Relaxed point defects in MgGa2SiN4 (Pmn21)

Each is one defect in a periodic cell, named by the atoms that it adds and removes. Nearby atoms may have rearranged, and its site needn't be the most stable one. Unless it was free, the lattice is the bulk crystal's, which may come from another functional.

Ga in place of one N atom (Ga17Mg8N31Si8, charge -4), loosely relaxed in r2SCAN:
64
Lattice="6.4035 5.387 -5.0908 6.4035 -5.387 -5.0908 -6.4035 5.387 -5.0908" pbc="T T T"
N 7.861 3.418 -13.274
N 4.946 3.503 -13.294
Si 6.416 4.251 -12.688
N 1.873 1.831 -10.993
N 6.366 4.151 -10.925
N 8.138 1.696 -10.754
N 3.227 4.667 -10.763
N 4.655 1.712 -10.732
N 1.722 7.103 -10.747
Ga 1.59 3.606 -10.313
Mg 6.398 0.799 -10.182
Si 3.164 0.976 -10.202
Ga 4.732 3.558 -10.159
Ga 7.995 3.556 -10.163
Si 3.163 6.308 -10.162
Si 9.598 0.99 -10.135
Ga 1.562 8.963 -10.108
N 3.288 1.066 -8.491
N 1.397 3.964 -8.484
N 9.494 1.149 -8.413
N 3.196 6.345 -8.425
N 4.923 -1.715 -8.258
N 7.809 -1.662 -8.295
Ga 0.233 0.883 -8.324
N -1.521 3.73 -8.252
N 4.927 3.614 -8.23
N 7.783 3.623 -8.23
N 6.36 0.755 -8.099
N -0.038 6.153 -8.102
Mg 9.624 -0.818 -7.77
Si 6.381 -0.943 -7.669
Mg 3.082 -0.784 -7.682
Si -0.042 4.458 -7.712
Ga -1.674 1.842 -7.633
Ga 4.766 1.784 -7.59
Ga 7.916 1.786 -7.593
Si 6.343 4.392 -7.628
Mg 3.163 4.47 -7.563
Ga 1.6 7.02 -7.604
Ga 1.903 2.203 -7.49
Ga -1.588 7.108 -7.547
N -0.023 4.307 -5.954
N 6.341 -1.055 -5.944
N 6.378 4.149 -5.914
N 4.516 -3.55 -5.765
Mg 6.411 -4.5 -5.652
N 3.152 -0.762 -5.586
Mg -0.048 0.827 -5.632
N 4.551 1.697 -5.632
N -1.879 1.819 -5.615
N -3.274 4.643 -5.537
N 3.284 4.709 -5.46
Ga 1.667 3.466 -5.295
Ga 4.765 -1.783 -5.092
Mg 6.36 0.817 -5.086
Ga -1.635 3.637 -5.099
Ga 4.786 3.559 -5.037
Si 3.17 0.86 -4.914
N 1.617 1.56 -4.885
N 3.338 0.897 -3.201
Ga 1.598 1.778 -2.851
N -0.101 0.713 -2.765
Ga -1.672 1.817 -2.609
Mg 3.134 -0.922 -2.494

Ga in place of one N atom (Ga17Mg8N31Si8, charge +3, atomic moments summing to 0.6 μB), loosely relaxed in r2SCAN:
64
Lattice="6.4035 5.387 -5.0908 6.4035 -5.387 -5.0908 -6.4035 5.387 -5.0908" pbc="T T T"
N 4.967 3.598 -13.308
N 7.836 3.599 -13.308
Si 6.401 4.398 -12.729
N 6.401 4.266 -10.97
N 4.791 1.607 -10.778
N 8.012 1.608 -10.78
N 1.848 1.723 -10.788
N 3.166 4.664 -10.716
N 1.81 7.153 -10.737
Ga 4.691 3.665 -10.297
Ga 8.111 3.665 -10.297
Si 3.248 0.899 -10.168
Si 9.555 0.898 -10.168
Ga 1.616 3.559 -10.226
Si 3.219 6.336 -10.159
Ga 1.597 8.983 -10.161
Mg 6.401 2.169 -9.412
N 3.192 1.023 -8.436
N 9.61 1.022 -8.437
N 3.216 6.386 -8.425
N 5.013 3.512 -8.324
N 7.789 3.512 -8.324
N -1.442 3.582 -8.273
N 1.436 3.584 -8.271
N -0.002 6.146 -8.306
N 4.97 -1.813 -8.191
N 7.833 -1.813 -8.19
N -0.002 0.687 -8.138
N 6.401 0.726 -7.984
Si -0.004 4.45 -7.924
Mg 3.203 -0.884 -7.703
Mg 9.6 -0.885 -7.703
Ga -1.572 1.739 -7.659
Ga 1.567 1.739 -7.658
Mg 3.215 4.461 -7.688
Ga -1.592 7.13 -7.714
Ga 1.587 7.13 -7.715
Si 6.402 -0.997 -7.615
Si 6.401 4.39 -7.648
Ga 4.707 1.715 -7.533
Ga 8.095 1.715 -7.533
N 6.401 -1.125 -5.88
N 6.401 4.292 -5.909
N 4.55 -3.665 -5.698
N -1.746 1.748 -5.699
N 1.741 1.749 -5.698
Ga -0.001 5.489 -5.717
N 3.232 -0.722 -5.626
N 4.589 1.766 -5.646
N -3.184 4.61 -5.587
N 3.181 4.61 -5.587
Mg 6.401 0.854 -5.29
Mg 6.401 -4.545 -5.153
Ga 4.782 -1.829 -5.136
Mg -0.002 0.824 -5.115
Si 3.18 0.95 -5.068
Ga 4.802 3.596 -5.07
Ga -1.693 3.53 -4.989
Ga 1.686 3.533 -4.989
N 3.184 0.999 -3.334
N -0.002 0.68 -3.024
Mg 3.184 -0.927 -2.598
Ga -1.594 1.718 -2.53
Ga 1.59 1.718 -2.53

Ga in place of one N atom (Ga17Mg8N31Si8, charge +1, atomic moments summing to 0.7 μB), loosely relaxed in r2SCAN:
64
Lattice="6.4035 5.387 -5.0908 6.4035 -5.387 -5.0908 -6.4035 5.387 -5.0908" pbc="T T T"
N 4.977 3.61 -13.305
N 7.826 3.611 -13.305
Si 6.401 4.41 -12.711
N 6.401 4.28 -10.959
N 1.794 1.715 -10.774
N 4.682 1.698 -10.795
N 8.122 1.701 -10.796
N 1.817 7.165 -10.761
N 3.184 4.676 -10.708
Ga 4.702 3.655 -10.255
Ga 8.101 3.656 -10.255
Si 3.212 0.921 -10.171
Si 9.591 0.921 -10.172
Ga 1.617 3.568 -10.25
Si 3.211 6.342 -10.16
Ga 1.575 8.98 -10.154
Mg 6.402 1.866 -9.639
N 3.185 1.035 -8.432
N 9.616 1.035 -8.432
N -0.003 6.204 -8.426
N 3.203 6.396 -8.424
N 5.001 3.533 -8.307
N 7.801 3.533 -8.307
N -1.442 3.6 -8.329
N 1.433 3.603 -8.325
N 4.937 -1.824 -8.121
N 7.869 -1.824 -8.117
N -0.002 0.708 -8.104
N 6.401 0.728 -7.954
Si -0.007 4.521 -7.932
Mg 3.179 -0.869 -7.68
Mg 9.625 -0.869 -7.679
Si 6.401 4.38 -7.657
Mg 3.187 4.474 -7.667
Ga -1.559 7.123 -7.692
Ga 1.554 7.123 -7.692
Si 6.403 -1.01 -7.616
Ga 4.72 1.743 -7.561
Ga 8.082 1.743 -7.561
Ga -1.575 1.788 -7.648
Ga 1.57 1.789 -7.646
N 6.401 -1.112 -5.884
N 6.402 4.293 -5.915
Ga 0 4.885 -5.763
N 4.605 -3.672 -5.686
N -1.763 1.765 -5.684
N 1.758 1.767 -5.682
N 4.582 1.778 -5.67
N 3.215 -0.709 -5.619
N -3.269 4.63 -5.567
N 3.265 4.631 -5.566
Mg 6.401 0.871 -5.357
Ga 4.78 -1.819 -5.161
Mg 6.401 -4.554 -5.123
Mg -0.002 0.852 -5.126
Si 3.187 0.956 -5.069
Ga 4.824 3.593 -5.063
Ga -1.757 3.561 -4.938
Ga 1.751 3.565 -4.934
N 3.196 1.009 -3.332
N -0.002 0.675 -3.039
Mg 3.21 -0.913 -2.577
Ga -1.598 1.706 -2.517
Ga 1.595 1.706 -2.516

Ga in place of one N atom (Ga17Mg8N31Si8, charge +5, atomic moments summing to 0.5 μB), loosely relaxed in r2SCAN:
64
Lattice="6.4035 5.387 -5.0908 6.4035 -5.387 -5.0908 -6.4035 5.387 -5.0908" pbc="T T T"
N 7.787 3.637 -13.299
N 4.944 3.562 -13.203
Si 6.381 4.392 -12.668
Mg 3.218 4.53 -12.642
N 6.396 4.352 -10.924
N 8.144 1.735 -10.774
N 1.734 7.176 -10.819
N 4.621 1.741 -10.728
N 1.731 1.73 -10.622
N 3.204 4.701 -10.508
Ga 1.599 3.64 -10.252
Mg 6.402 0.842 -10.24
Si 3.226 0.909 -10.153
Si 9.565 0.957 -10.182
Ga 4.808 3.57 -10.181
Mg 0.029 6.267 -10.175
Si 3.174 6.48 -10.216
Ga 7.967 3.56 -10.137
Ga 1.597 8.992 -10.143
N 3.173 6.691 -8.493
N 3.21 1.023 -8.368
N 9.583 0.996 -8.443
Ga 1.413 1.629 -8.276
Mg 3.222 4.786 -8.317
N 4.987 -1.749 -8.201
N -0.126 0.653 -8.174
N -1.386 3.588 -8.208
N 7.754 3.587 -8.219
N 7.845 -1.83 -8.055
N 6.472 0.649 -8.144
N 4.851 3.542 -8.136
N 1.532 3.558 -8.123
N 0.004 6.065 -8.082
Ga 4.947 1.621 -7.748
Si 6.382 -0.991 -7.555
Mg 3.175 -0.932 -7.636
Ga -1.639 1.759 -7.645
Ga 8 1.76 -7.65
Si 0.012 4.389 -7.568
Si 6.35 4.37 -7.571
Ga -1.578 7.109 -7.561
Ga 1.555 7.202 -7.608
Ga 3.062 2.96 -6.741
N 6.368 -1.034 -5.816
N 0.014 4.267 -5.827
N 6.369 4.26 -5.846
N 4.57 -3.639 -5.695
N -1.781 1.794 -5.723
N 4.463 1.819 -5.732
N 3.168 -0.78 -5.538
N -3.213 4.641 -5.54
N 3.192 4.552 -5.546
Mg 6.278 -4.603 -5.239
Ga 4.805 -1.842 -5.037
Mg -0.145 0.82 -5.045
Ga -1.637 3.601 -5.042
Si 3.351 0.766 -4.914
Ga 4.864 3.641 -4.901
Ga 1.513 3.79 -4.824
N 3.173 0.999 -3.257
N -0.055 0.687 -2.965
Mg 3.173 -0.972 -2.523
Ga 1.541 1.689 -2.452
Ga -1.623 1.824 -2.522

Ga in place of one N atom (Ga17Mg8N31Si8, charge -1, atomic moments summing to 0.6 μB), loosely relaxed in r2SCAN:
64
Lattice="6.4035 5.387 -5.0908 6.4035 -5.387 -5.0908 -6.4035 5.387 -5.0908" pbc="T T T"
N 4.913 3.418 -13.302
N 7.852 3.419 -13.301
Si 6.382 4.156 -12.723
N 6.382 4.239 -10.962
N 4.628 1.711 -10.773
N 8.137 1.71 -10.772
N 1.822 1.807 -10.845
N 1.737 7.122 -10.77
N 3.197 4.657 -10.699
Mg 6.382 0.839 -10.183
Si 3.185 0.967 -10.155
Si 9.58 0.967 -10.153
Ga 1.604 3.612 -10.16
Ga 4.751 3.568 -10.198
Ga 8.013 3.567 -10.197
Si 3.164 6.326 -10.162
Ga 1.566 8.963 -10.141
N 3.29 1.095 -8.432
N 9.477 1.096 -8.43
N 3.194 6.371 -8.43
Ga -0.02 0.781 -8.336
N 4.957 3.611 -8.26
N 7.808 3.611 -8.259
N 4.944 -1.722 -8.222
N 7.82 -1.721 -8.222
N -1.521 3.754 -8.216
N 1.479 3.754 -8.214
N 6.383 0.715 -8.098
N -0.02 6.078 -8.122
Mg 3.11 -0.827 -7.695
Mg 9.655 -0.827 -7.695
Si 6.382 4.387 -7.674
Si 6.382 -0.955 -7.602
Ga 4.84 1.776 -7.616
Ga 7.926 1.776 -7.615
Ga -1.775 1.902 -7.58
Ga 1.736 1.902 -7.581
Si -0.021 4.416 -7.625
Mg 3.245 4.526 -7.62
Ga -1.63 7.023 -7.613
Ga 1.589 7.023 -7.612
N 6.381 -1.08 -5.866
N 6.383 4.232 -5.943
N -0.023 4.318 -5.877
N 4.54 -3.581 -5.753
Mg 6.383 -4.503 -5.692
N 4.624 1.737 -5.68
N 3.162 -0.729 -5.608
N -1.85 1.814 -5.604
N 1.807 1.816 -5.605
N -3.265 4.661 -5.53
N 3.222 4.661 -5.528
Mg -0.021 0.863 -5.271
Ga 4.754 -1.775 -5.07
Mg 6.381 0.835 -5.103
Si 3.197 0.94 -5.072
Ga -1.648 3.646 -5.065
Ga 1.602 3.647 -5.065
Ga 4.796 3.578 -5.051
N 3.168 0.984 -3.34
N -0.021 0.742 -2.958
Ga -1.673 1.827 -2.611
Ga 1.631 1.827 -2.613
Mg 3.116 -0.86 -2.531

Ga in place of one N atom (Ga17Mg8N31Si8, charge -3, atomic moments summing to 0.6 μB), loosely relaxed in r2SCAN:
64
Lattice="6.4035 5.387 -5.0908 6.4035 -5.387 -5.0908 -6.4035 5.387 -5.0908" pbc="T T T"
N 7.846 3.407 -13.289
N 4.929 3.483 -13.303
Si 6.405 4.238 -12.686
N 1.854 1.821 -10.927
N 6.378 4.163 -10.921
N 4.629 1.71 -10.776
N 8.134 1.692 -10.759
N 1.722 7.113 -10.754
N 3.203 4.661 -10.723
Mg 6.369 0.839 -10.178
Si 3.176 0.95 -10.191
Ga 8.007 3.55 -10.176
Ga 1.585 3.597 -10.218
Ga 4.738 3.555 -10.189
Si 3.156 6.317 -10.152
Si 9.591 0.974 -10.149
Ga 1.542 8.977 -10.125
N 3.339 0.999 -8.491
N 9.5 1.12 -8.424
N 1.408 3.886 -8.351
N 3.188 6.338 -8.417
Ga 0.17 0.881 -8.325
N 4.96 3.618 -8.27
N 4.935 -1.731 -8.241
N 7.811 -1.69 -8.232
N 7.806 3.606 -8.244
N -1.532 3.741 -8.228
N 6.37 0.737 -8.091
N -0.054 6.122 -8.1
Mg 3.089 -0.832 -7.678
Mg 9.65 -0.813 -7.711
Si -0.048 4.443 -7.661
Si 6.373 4.394 -7.677
Si 6.364 -0.944 -7.625
Ga -1.683 1.847 -7.601
Ga 4.775 1.799 -7.597
Ga 7.929 1.772 -7.602
Mg 3.198 4.445 -7.599
Ga 1.585 7.015 -7.607
Ga -1.624 7.088 -7.597
Ga 1.892 2.041 -7.493
N 6.369 4.208 -5.958
N 6.353 -1.075 -5.899
N -0.023 4.319 -5.902
N 4.518 -3.573 -5.787
Mg 6.393 -4.5 -5.605
N 3.156 -0.741 -5.585
N 4.619 1.71 -5.639
N -1.878 1.817 -5.598
N -3.279 4.637 -5.567
N 3.228 4.676 -5.498
Mg -0.039 0.83 -5.449
N 1.756 1.753 -5.365
Ga 4.757 -1.796 -5.075
Mg 6.378 0.815 -5.083
Ga -1.656 3.638 -5.083
Ga 1.613 3.627 -5.09
Si 3.194 0.919 -5.005
Ga 4.794 3.578 -5.05
N 3.219 0.961 -3.282
N -0.038 0.73 -2.958
Ga 1.611 1.814 -2.691
Ga -1.666 1.803 -2.625
Mg 3.123 -0.887 -2.53

Ga in place of one Mg atom (Ga17Mg7N32Si8, charge +1), relaxed in r2SCAN:
64
Lattice="6.4035 5.387 -5.0908 6.4035 -5.387 -5.0908 -6.4035 5.387 -5.0908" pbc="T T T"
N 4.977 3.621 -13.331
N 7.836 3.622 -13.33
Si 6.406 4.404 -12.734
N 6.405 4.339 -10.993
N 4.586 1.774 -10.78
N 8.225 1.775 -10.78
N 1.77 7.155 -10.78
N 1.692 1.716 -10.75
N 3.192 4.653 -10.659
Si 3.191 0.939 -10.159
Mg 6.406 0.875 -10.236
Si 9.621 0.94 -10.159
Ga 1.599 3.618 -10.169
Ga 4.79 3.616 -10.179
Ga 8.021 3.616 -10.178
Si 3.199 6.345 -10.174
Ga 1.627 8.989 -10.177
N 3.2 1.055 -8.425
N 9.612 1.056 -8.425
N 3.21 6.448 -8.429
N 4.979 -1.768 -8.225
N 7.834 -1.767 -8.225
N 0.003 0.722 -8.197
N -1.421 3.622 -8.228
N 1.426 3.623 -8.228
N 4.985 3.627 -8.224
N 7.827 3.628 -8.223
N 6.406 0.724 -8.135
N 0.003 6.118 -8.104
Mg 3.206 -0.864 -7.666
Mg 9.607 -0.864 -7.666
Mg 3.203 4.527 -7.675
Si 6.406 -0.957 -7.628
Ga -1.601 1.789 -7.628
Ga 1.606 1.789 -7.628
Ga 4.822 1.774 -7.64
Ga 7.99 1.775 -7.64
Si 0.003 4.43 -7.617
Si 6.406 4.446 -7.645
Ga -1.594 7.164 -7.635
Ga 1.599 7.164 -7.635
N 6.406 -1.054 -5.884
N 0.002 4.331 -5.876
N 6.406 4.418 -5.86
N 4.716 -3.67 -5.658
N -1.772 1.756 -5.691
N 1.776 1.755 -5.692
N 4.637 1.768 -5.689
N 3.215 -0.735 -5.568
N -3.203 4.655 -5.576
N 3.207 4.655 -5.576
Ga 6.406 -4.545 -5.098
Ga 4.81 -1.768 -5.077
Mg 0.002 0.862 -5.125
Mg 6.406 0.86 -5.116
Si 3.209 0.958 -5.083
Ga -1.606 3.607 -5.084
Ga 1.611 3.607 -5.084
Ga 4.78 3.603 -5.087
N 3.199 1.061 -3.338
N 0.002 0.732 -3.045
Mg 3.205 -0.86 -2.584
Ga -1.579 1.776 -2.561
Ga 1.583 1.776 -2.561

Ga in place of one Si atom (Ga17Mg8N32Si7, charge -1), relaxed in r2SCAN:
64
Lattice="6.4035 5.387 -5.0908 6.4035 -5.387 -5.0908 -6.4035 5.387 -5.0908" pbc="T T T"
N 4.964 3.662 -13.325
N 7.838 3.662 -13.324
Si 6.401 4.439 -12.72
N 6.402 4.325 -10.976
N 1.775 1.734 -10.786
N 4.619 1.773 -10.778
N 8.182 1.772 -10.778
N 1.782 7.157 -10.784
N 3.204 4.667 -10.681
Si 3.206 0.946 -10.174
Mg 6.4 0.877 -10.199
Si 9.595 0.946 -10.173
Ga 1.623 3.588 -10.178
Ga 4.783 3.615 -10.181
Ga 8.02 3.614 -10.18
Si 3.2 6.345 -10.174
Ga 1.613 8.999 -10.177
N 3.223 1.021 -8.434
N 9.578 1.021 -8.434
N 3.194 6.447 -8.431
N -1.558 3.55 -8.276
N 1.552 3.551 -8.276
N 4.97 -1.78 -8.198
N 7.833 -1.781 -8.198
N 4.979 3.624 -8.234
N 7.823 3.623 -8.234
N -0.003 6.279 -8.182
N -0.002 0.732 -8.11
N 6.4 0.728 -8.092
Mg 3.208 -0.866 -7.668
Mg 9.593 -0.867 -7.668
Mg 3.203 4.525 -7.669
Si 6.401 -0.969 -7.613
Ga -1.617 1.769 -7.64
Ga 1.61 1.77 -7.64
Ga 4.805 1.778 -7.635
Ga 7.996 1.777 -7.635
Ga -0.003 4.444 -7.632
Si 6.401 4.424 -7.63
Ga -1.584 7.193 -7.643
Ga 1.579 7.193 -7.643
N 6.4 -1.069 -5.868
N 6.401 4.329 -5.886
N 4.623 -3.654 -5.695
N -1.777 1.756 -5.68
N 1.772 1.756 -5.681
N 4.616 1.771 -5.693
N -0.003 4.355 -5.728
N 3.194 -0.719 -5.59
N -3.198 4.65 -5.576
N 3.193 4.651 -5.576
Mg 6.401 -4.526 -5.111
Ga 4.775 -1.8 -5.087
Mg -0.003 0.863 -5.141
Mg 6.4 0.869 -5.139
Si 3.198 0.959 -5.083
Ga -1.603 3.605 -5.066
Ga 1.598 3.605 -5.066
Ga 4.785 3.612 -5.087
N 3.204 1.06 -3.34
N -0.003 0.718 -3.041
Mg 3.195 -0.862 -2.578
Ga -1.595 1.763 -2.542
Ga 1.59 1.762 -2.542

Si in place of one N atom (Ga16Mg8N31Si9, charge +1, atomic moments summing to 1.2 μB), loosely relaxed in r2SCAN:
64
Lattice="6.4035 5.387 -5.0908 6.4035 -5.387 -5.0908 -6.4035 5.387 -5.0908" pbc="T T T"
N 4.939 3.481 -13.303
N 7.872 3.48 -13.303
Si 6.406 4.138 -12.689
N 6.405 4.27 -10.955
N 4.631 1.726 -10.756
N 8.178 1.725 -10.756
N 1.814 1.799 -10.809
N 1.778 7.127 -10.776
N 3.219 4.658 -10.679
Mg 6.405 0.857 -10.193
Si 3.193 0.961 -10.156
Si 9.617 0.961 -10.156
Ga 1.621 3.628 -10.172
Ga 4.768 3.575 -10.18
Ga 8.041 3.575 -10.18
Si 3.192 6.326 -10.161
Ga 1.604 8.96 -10.156
N 3.227 1.074 -8.412
N 9.583 1.075 -8.412
N 3.216 6.408 -8.43
Si 0.001 0.818 -8.333
N 4.973 -1.727 -8.216
N 7.837 -1.726 -8.216
N 4.972 3.6 -8.247
N 7.838 3.601 -8.247
N -1.474 3.75 -8.219
N 1.477 3.749 -8.218
N 6.405 0.722 -8.109
N 0.001 6.114 -8.11
Mg 3.167 -0.853 -7.668
Mg 9.643 -0.853 -7.668
Si 6.405 4.362 -7.655
Si 6.405 -0.949 -7.598
Ga 4.845 1.765 -7.616
Ga 7.964 1.765 -7.617
Si 0.001 4.458 -7.61
Mg 3.268 4.557 -7.631
Ga -1.615 7.063 -7.603
Ga 1.617 7.062 -7.603
Ga -1.793 1.996 -7.532
Ga 1.796 1.995 -7.531
N 6.405 -1.06 -5.863
N 6.405 4.235 -5.916
N 0.001 4.328 -5.873
Mg 6.405 -4.513 -5.769
N 4.592 -3.588 -5.718
N 4.628 1.74 -5.685
N 3.186 -0.729 -5.588
N -1.79 1.798 -5.62
N 1.792 1.798 -5.62
N -3.231 4.659 -5.534
N 3.234 4.659 -5.534
Ga 4.785 -1.76 -5.081
Mg 0.001 0.848 -5.129
Si 3.214 0.939 -5.07
Mg 6.405 0.857 -5.104
Ga 4.802 3.573 -5.065
Ga -1.612 3.657 -5.052
Ga 1.614 3.657 -5.052
N 3.19 1.021 -3.339
N 0.002 0.728 -2.937
Ga -1.645 1.832 -2.594
Ga 1.648 1.832 -2.594
Mg 3.138 -0.83 -2.54

Si in place of one N atom (Ga16Mg8N31Si9, charge +3), loosely relaxed in r2SCAN:
64
Lattice="6.4035 5.387 -5.0908 6.4035 -5.387 -5.0908 -6.4035 5.387 -5.0908" pbc="T T T"
N 4.964 3.609 -13.298
N 7.84 3.609 -13.298
Si 6.402 4.414 -12.742
N 6.402 4.288 -10.978
N 4.924 1.439 -10.801
N 7.875 1.432 -10.804
N 1.914 1.728 -10.782
N 3.181 4.66 -10.709
N 1.84 7.161 -10.737
Ga 4.725 3.7 -10.279
Ga 8.079 3.71 -10.276
Si 3.287 0.858 -10.168
Si 9.514 0.857 -10.171
Ga 1.625 3.559 -10.189
Si 3.24 6.344 -10.157
Ga 1.606 8.978 -10.153
Mg 6.403 2.105 -9.362
N -0.002 6.2 -8.497
N 3.199 1.026 -8.442
N 9.602 1.026 -8.444
N 3.218 6.384 -8.423
N 5.017 3.507 -8.329
N 7.786 3.508 -8.329
N 4.97 -1.811 -8.171
N 7.833 -1.812 -8.168
N -0.002 0.699 -8.157
N -1.426 3.616 -8.247
N 1.42 3.616 -8.247
N 6.402 0.737 -7.862
Si -0.004 4.56 -7.897
Ga -1.553 7.117 -7.788
Ga 1.55 7.117 -7.788
Mg 3.206 -0.884 -7.695
Mg 9.597 -0.885 -7.696
Ga -1.564 1.764 -7.663
Ga 1.559 1.765 -7.661
Mg 3.205 4.464 -7.676
Si 6.402 -1.011 -7.587
Si 6.401 4.393 -7.64
Ga 4.686 1.725 -7.516
Ga 8.118 1.724 -7.515
N 6.401 -1.185 -5.863
N 6.401 4.285 -5.903
Si 0.002 5.516 -5.815
N 4.484 -3.659 -5.693
N -1.726 1.755 -5.696
N 1.72 1.758 -5.694
N 3.22 -0.723 -5.618
N 4.56 1.775 -5.647
N -3.171 4.58 -5.577
N 3.168 4.579 -5.576
Mg 6.401 0.848 -5.419
Mg 6.401 -4.527 -5.173
Ga 4.774 -1.828 -5.098
Mg -0.003 0.845 -5.094
Si 3.16 0.961 -5.066
Ga 4.792 3.591 -5.062
Ga -1.636 3.546 -4.971
Ga 1.624 3.551 -4.97
N 3.182 0.998 -3.331
N -0.002 0.689 -2.996
Mg 3.194 -0.922 -2.585
Ga -1.611 1.73 -2.515
Ga 1.607 1.73 -2.514

Si in place of one N atom (Ga16Mg8N31Si9, charge +5), loosely relaxed in r2SCAN:
64
Lattice="6.4035 5.387 -5.0908 6.4035 -5.387 -5.0908 -6.4035 5.387 -5.0908" pbc="T T T"
N 5.003 3.583 -13.302
N 7.835 3.655 -13.329
Mg 3.281 4.542 -12.785
Si 6.401 4.434 -12.715
N 7.995 1.244 -10.977
N 6.386 4.316 -10.973
N 1.839 7.205 -10.757
N 1.743 1.712 -10.744
N 4.608 1.774 -10.737
N 3.265 4.701 -10.691
Ga 1.802 3.56 -10.548
Si 9.555 0.804 -10.191
Ga 4.797 3.619 -10.176
Si 3.24 6.385 -10.183
Ga 1.621 9.042 -10.178
Si 3.194 0.981 -10.11
Ga 7.945 3.808 -10.118
Mg 6.294 1.217 -9.786
Si -0.094 4.37 -8.752
N 9.575 1.034 -8.476
N 3.233 6.423 -8.457
N 3.14 1.139 -8.38
N -1.515 3.549 -8.393
N 5.018 3.567 -8.248
N 7.846 3.588 -8.235
N 4.982 -1.762 -8.116
N -0.007 0.743 -8.093
N 7.83 -1.782 -7.986
N -0.007 5.978 -8.001
N 1.33 3.812 -7.908
N 6.387 0.737 -7.816
Ga 1.669 7.254 -7.78
Mg 3.163 -0.791 -7.695
Ga -1.597 1.764 -7.667
Mg 3.313 4.495 -7.72
Ga 8.074 1.791 -7.584
Si 6.404 4.394 -7.61
Mg -3.161 4.497 -7.611
Ga -1.625 7.151 -7.581
Si 6.379 -0.957 -7.494
Ga 1.536 1.815 -7.533
Ga 4.704 1.812 -7.53
Si 0.835 5.067 -6.606
N 6.403 4.303 -5.873
N 4.513 -3.73 -5.746
N -1.743 1.833 -5.709
N 3.119 -0.718 -5.629
N 4.576 1.743 -5.624
N 1.723 1.758 -5.59
N 3.181 4.514 -5.55
N 6.389 -1.059 -5.518
N -3.154 4.684 -5.512
Mg 6.422 1.04 -5.419
Ga 4.489 -1.94 -5.192
Mg 6.352 -4.549 -5.096
Mg -0.043 0.86 -5.118
Si 3.17 0.954 -5.021
Ga -1.697 3.588 -4.962
Ga 4.824 3.557 -5.042
Ga 1.652 3.504 -4.843
N 3.199 1.01 -3.288
N -0.008 0.68 -3.032
Ga -1.574 1.713 -2.558
Ga 1.571 1.649 -2.51

Si in place of one N atom (Ga16Mg8N31Si9, charge +7), loosely relaxed in r2SCAN:
64
Lattice="6.4035 5.387 -5.0908 6.4035 -5.387 -5.0908 -6.4035 5.387 -5.0908" pbc="T T T"
N 7.823 3.619 -13.309
N 5 3.54 -13.173
Si 6.448 4.405 -12.667
Mg 3.316 4.602 -12.732
N 6.411 4.354 -10.919
N 8.179 1.755 -10.77
Ga 1.647 3.595 -10.789
N 1.761 7.206 -10.84
N 1.745 1.71 -10.679
N 4.622 1.751 -10.736
N 3.208 4.722 -10.636
Ga 4.792 3.578 -10.267
Si 3.213 6.544 -10.267
Si 3.235 0.863 -10.203
Mg 6.404 0.919 -10.231
Si 9.615 1.034 -10.17
Ga 1.628 9.01 -10.154
Ga 7.974 3.567 -10.127
Mg 0.225 6.193 -10.081
Mg 2.983 4.745 -8.65
N 3.213 0.908 -8.463
N 3.202 6.644 -8.531
N 9.607 1.074 -8.441
Ga 1.523 1.663 -8.252
N 4.976 -1.772 -8.209
N -0.043 0.671 -8.158
N -1.233 3.577 -8.191
N 7.693 3.589 -8.231
N 6.42 0.705 -8.127
N 7.858 -1.792 -7.973
N 4.669 3.621 -8.002
N 0.097 6.025 -8.032
Ga 4.82 1.607 -7.808
Ga 7.981 1.781 -7.651
N 1.77 3.471 -7.661
Mg 3.188 -0.958 -7.624
Si 6.31 -0.944 -7.573
Ga -1.56 1.768 -7.648
Si 6.316 4.382 -7.552
Ga -1.52 7.074 -7.553
Ga 1.624 7.206 -7.598
Si 0.122 4.363 -7.45
Si 3.307 3.398 -6.738
N 4.015 2.025 -5.872
N 6.358 -0.987 -5.838
N 6.363 4.244 -5.832
N 4.626 -3.624 -5.699
N -1.743 1.827 -5.745
N 0.024 4.312 -5.72
N -3.2 4.619 -5.635
N 3.222 -0.794 -5.517
N 3.23 4.602 -5.474
Mg 6.314 -4.601 -5.205
Ga 4.881 -1.854 -5.008
Mg -0.212 0.788 -5.027
Ga -1.643 3.623 -5.036
Si 3.382 0.743 -4.916
Ga 4.922 3.644 -4.829
Ga 1.522 4.001 -4.717
N 3.218 0.991 -3.277
N -0.058 0.677 -2.979
Mg 3.214 -1.029 -2.577
Ga 1.549 1.623 -2.518
Ga -1.619 1.797 -2.529
